Relaxed structures: P42/mnm TiO2(101) on P63/mmc MoS2(0001)

2 cells of TiO2(101) on 6 of MoS2(0001), with [10-1] along [1-100]; the film is strained by +3.8% and +0.8% in the plane and −1.6% along its normal. The learned potential PET-MAD placed the film on the substrate, for up to three pairs of terminations. DFT then relaxed up to 6 Å on each side of the interface, with the rest of the substrate held and the rest of the film rigid, and the same atoms of each slab alone.

The interface (24 Mo, 64 O, 48 S and 32 Ti atoms), relaxed in r2SCAN+rVV10:
168
Lattice="0 5.4989 0 -9.5243 0 0 0 0 56" pbc="T T F"
S -7.938 0.918 6.748
S -4.763 0.918 6.748
S -1.589 0.918 6.748
S -6.351 3.667 6.748
S -3.176 3.667 6.748
S -0.001 3.667 6.748
Mo -6.352 1.833 8.303
Mo -3.177 1.833 8.303
Mo -0.002 1.833 8.303
Mo -7.939 4.583 8.303
Mo -4.764 4.583 8.303
Mo -1.59 4.583 8.303
S -7.939 0.918 9.859
S -4.764 0.918 9.859
S -1.589 0.918 9.859
S -6.352 3.668 9.859
S -3.177 3.668 9.859
S -0.002 3.668 9.859
S -6.349 1.833 12.909
S -3.175 1.833 12.909
S 0 1.833 12.909
S -7.937 4.582 12.909
S -4.762 4.582 12.909
S -1.587 4.582 12.909
Mo -7.937 0.916 14.464
Mo -4.762 0.916 14.464
Mo -1.587 0.916 14.464
Mo -6.349 3.666 14.464
Mo -3.175 3.666 14.464
Mo 0 3.666 14.464
S -6.349 1.833 16.02
S -3.175 1.833 16.02
S 0 1.833 16.02
S -7.937 4.582 16.02
S -4.762 4.582 16.02
S -1.587 4.582 16.02
S -7.937 0.916 19.11
S -4.762 0.916 19.11
S -1.587 0.916 19.11
S -6.349 3.666 19.11
S -3.175 3.666 19.11
S 0 3.666 19.11
Mo -6.349 1.833 20.666
Mo -3.175 1.833 20.666
Mo 0 1.833 20.666
Mo -7.937 4.582 20.666
Mo -4.762 4.582 20.666
Mo -1.587 4.582 20.666
S -7.937 0.916 22.221
S -4.762 0.916 22.221
S -1.587 0.916 22.221
S -6.349 3.666 22.221
S -3.175 3.666 22.221
S 0 3.666 22.221
S -0.003 1.817 25.248
S -7.936 4.567 25.248
S -6.341 1.81 25.267
S -3.181 1.819 25.277
S -4.757 4.569 25.276
S -1.597 4.56 25.267
Mo -7.941 0.901 26.806
Mo -4.765 0.898 26.839
Mo -1.582 0.896 26.81
Mo -6.356 3.645 26.809
Mo -3.174 3.647 26.839
Mo -9.522 3.651 26.807
S -0.006 1.824 28.348
S -7.932 4.574 28.349
S -6.369 1.815 28.393
S -3.15 1.807 28.371
S -4.788 4.556 28.369
S -1.57 4.564 28.394
O -8.914 0.457 30.895
O -4.181 0.504 30.931
O -8.6 3.208 30.895
O -3.812 3.254 30.931
Ti -7.751 1.818 31.62
Ti -2.998 1.834 31.627
Ti -4.995 4.584 31.63
Ti -0.24 4.567 31.617
O -6.654 0.048 32.24
O -1.889 0.049 32.24
O -6.104 2.801 32.241
O -1.339 2.798 32.24
O -8.469 1.664 33.29
O -3.7 1.676 33.306
O -9.047 4.413 33.289
O -4.292 4.425 33.306
Ti -7.482 0.009 33.935
Ti -2.716 0.011 33.935
Ti -5.275 2.759 33.936
Ti -0.512 2.759 33.935
O -6.088 1.201 34.677
O -1.322 1.2 34.678
O -6.67 3.95 34.678
O -1.905 3.95 34.676
O -8.447 0.001 35.685
O -3.682 0.003 35.69
O -9.069 2.751 35.686
O -4.311 2.752 35.69
Ti -5.186 1.177 36.41
Ti -0.424 1.177 36.41
Ti -7.569 3.927 36.41
Ti -2.807 3.927 36.41
O -6.681 2.34 37.132
O -1.919 2.34 37.132
O -6.074 5.09 37.132
O -1.312 5.09 37.132
O -9.059 1.149 38.135
O -4.297 1.149 38.135
O -8.457 3.899 38.136
O -3.695 3.899 38.136
Ti -7.569 2.313 38.857
Ti -2.807 2.313 38.857
Ti -5.186 5.062 38.857
Ti -0.424 5.062 38.857
O -6.681 0.726 39.579
O -1.919 0.726 39.579
O -6.074 3.476 39.579
O -1.312 3.476 39.579
O -8.457 2.285 40.583
O -3.695 2.285 40.583
O -9.059 5.034 40.582
O -4.297 5.034 40.582
Ti -7.569 0.698 41.304
Ti -2.807 0.698 41.304
Ti -5.186 3.447 41.304
Ti -0.424 3.447 41.304
O -6.074 1.861 42.026
O -1.312 1.861 42.026
O -6.681 4.61 42.026
O -1.919 4.61 42.026
O -8.457 0.671 43.03
O -3.695 0.671 43.03
O -9.059 3.42 43.029
O -4.297 3.42 43.029
Ti -5.186 1.833 43.752
Ti -0.424 1.833 43.752
Ti -7.569 4.583 43.752
Ti -2.807 4.583 43.752
O -6.067 0.285 44.48
O -1.304 0.285 44.48
O -6.689 3.034 44.48
O -1.927 3.034 44.48
O -9.036 1.825 45.488
O -4.274 1.825 45.488
O -8.481 4.575 45.489
O -3.719 4.575 45.489
Ti -5.073 0.266 46.238
Ti -0.311 0.266 46.238
Ti -7.685 3.017 46.236
Ti -2.923 3.017 46.236
O -6.644 1.394 46.88
O -1.882 1.394 46.88
O -6.11 4.143 46.879
O -1.348 4.143 46.879
O -9.031 0.206 47.935
O -4.269 0.206 47.935
O -8.486 2.955 47.936
O -3.724 2.955 47.936
Ti -7.335 1.26 48.541
Ti -2.573 1.26 48.541
Ti -5.421 4.009 48.542
Ti -0.658 4.009 48.542
O -6.197 2.571 49.303
O -1.435 2.571 49.303
O -6.559 5.32 49.303
O -1.797 5.32 49.303

The strained slab of P42/mnm TiO2(101) alone (64 O and 32 Ti atoms), relaxed in r2SCAN+rVV10:
96
Lattice="0 5.4989 0 -9.5243 0 0 0 0 32" pbc="T T F"
O -8.92 0.451 6.785
O -4.158 0.451 6.785
O -8.598 3.201 6.784
O -3.836 3.201 6.784
Ti -7.789 1.788 7.533
Ti -3.027 1.788 7.533
Ti -4.967 4.537 7.532
Ti -0.205 4.537 7.532
O -6.645 0.048 8.155
O -1.882 0.049 8.155
O -6.112 2.799 8.155
O -1.35 2.798 8.155
O -8.487 1.64 9.201
O -3.725 1.64 9.201
O -9.031 4.39 9.201
O -4.269 4.389 9.201
Ti -7.466 0 9.846
Ti -2.704 0 9.846
Ti -5.29 2.75 9.847
Ti -0.528 2.75 9.847
O -6.095 1.196 10.597
O -1.332 1.196 10.597
O -6.662 3.945 10.597
O -1.9 3.945 10.597
O -9.07 2.744 11.599
O -4.308 2.744 11.599
O -8.449 5.493 11.599
O -3.687 5.493 11.599
Ti -5.187 1.18 12.329
Ti -0.425 1.18 12.329
Ti -7.57 3.93 12.329
Ti -2.808 3.93 12.329
O -6.682 2.343 13.05
O -1.92 2.343 13.05
O -6.075 5.093 13.05
O -1.313 5.093 13.05
O -9.06 1.152 14.054
O -4.298 1.152 14.054
O -8.459 3.902 14.055
O -3.696 3.902 14.055
Ti -7.57 2.316 14.776
Ti -2.808 2.316 14.776
Ti -5.187 5.064 14.776
Ti -0.425 5.064 14.776
O -6.682 0.729 15.497
O -1.92 0.729 15.497
O -6.075 3.478 15.497
O -1.313 3.478 15.497
O -8.459 2.288 16.502
O -3.696 2.288 16.502
O -9.06 5.037 16.501
O -4.298 5.037 16.501
Ti -7.57 0.701 17.223
Ti -2.808 0.701 17.223
Ti -5.187 3.45 17.223
Ti -0.425 3.45 17.223
O -6.075 1.864 17.945
O -1.313 1.864 17.945
O -6.682 4.613 17.944
O -1.92 4.613 17.944
O -8.459 0.673 18.949
O -3.696 0.673 18.949
O -9.06 3.422 18.948
O -4.298 3.422 18.948
Ti -5.187 1.836 19.67
Ti -0.425 1.836 19.67
Ti -7.57 4.586 19.67
Ti -2.808 4.586 19.67
O -6.068 0.288 20.399
O -1.306 0.288 20.399
O -6.69 3.037 20.398
O -1.928 3.037 20.398
O -9.037 1.827 21.407
O -4.275 1.827 21.407
O -8.482 4.578 21.407
O -3.72 4.578 21.407
Ti -5.074 0.269 22.156
Ti -0.312 0.269 22.156
Ti -7.686 3.02 22.155
Ti -2.924 3.02 22.155
O -6.645 1.397 22.799
O -1.883 1.397 22.799
O -6.112 4.146 22.798
O -1.349 4.146 22.798
O -9.032 0.209 23.854
O -4.27 0.209 23.854
O -8.487 2.958 23.855
O -3.725 2.958 23.855
Ti -7.336 1.262 24.46
Ti -2.574 1.262 24.46
Ti -5.422 4.011 24.461
Ti -0.66 4.011 24.461
O -6.199 2.574 25.222
O -1.436 2.574 25.222
O -6.561 5.322 25.222
O -1.798 5.322 25.222
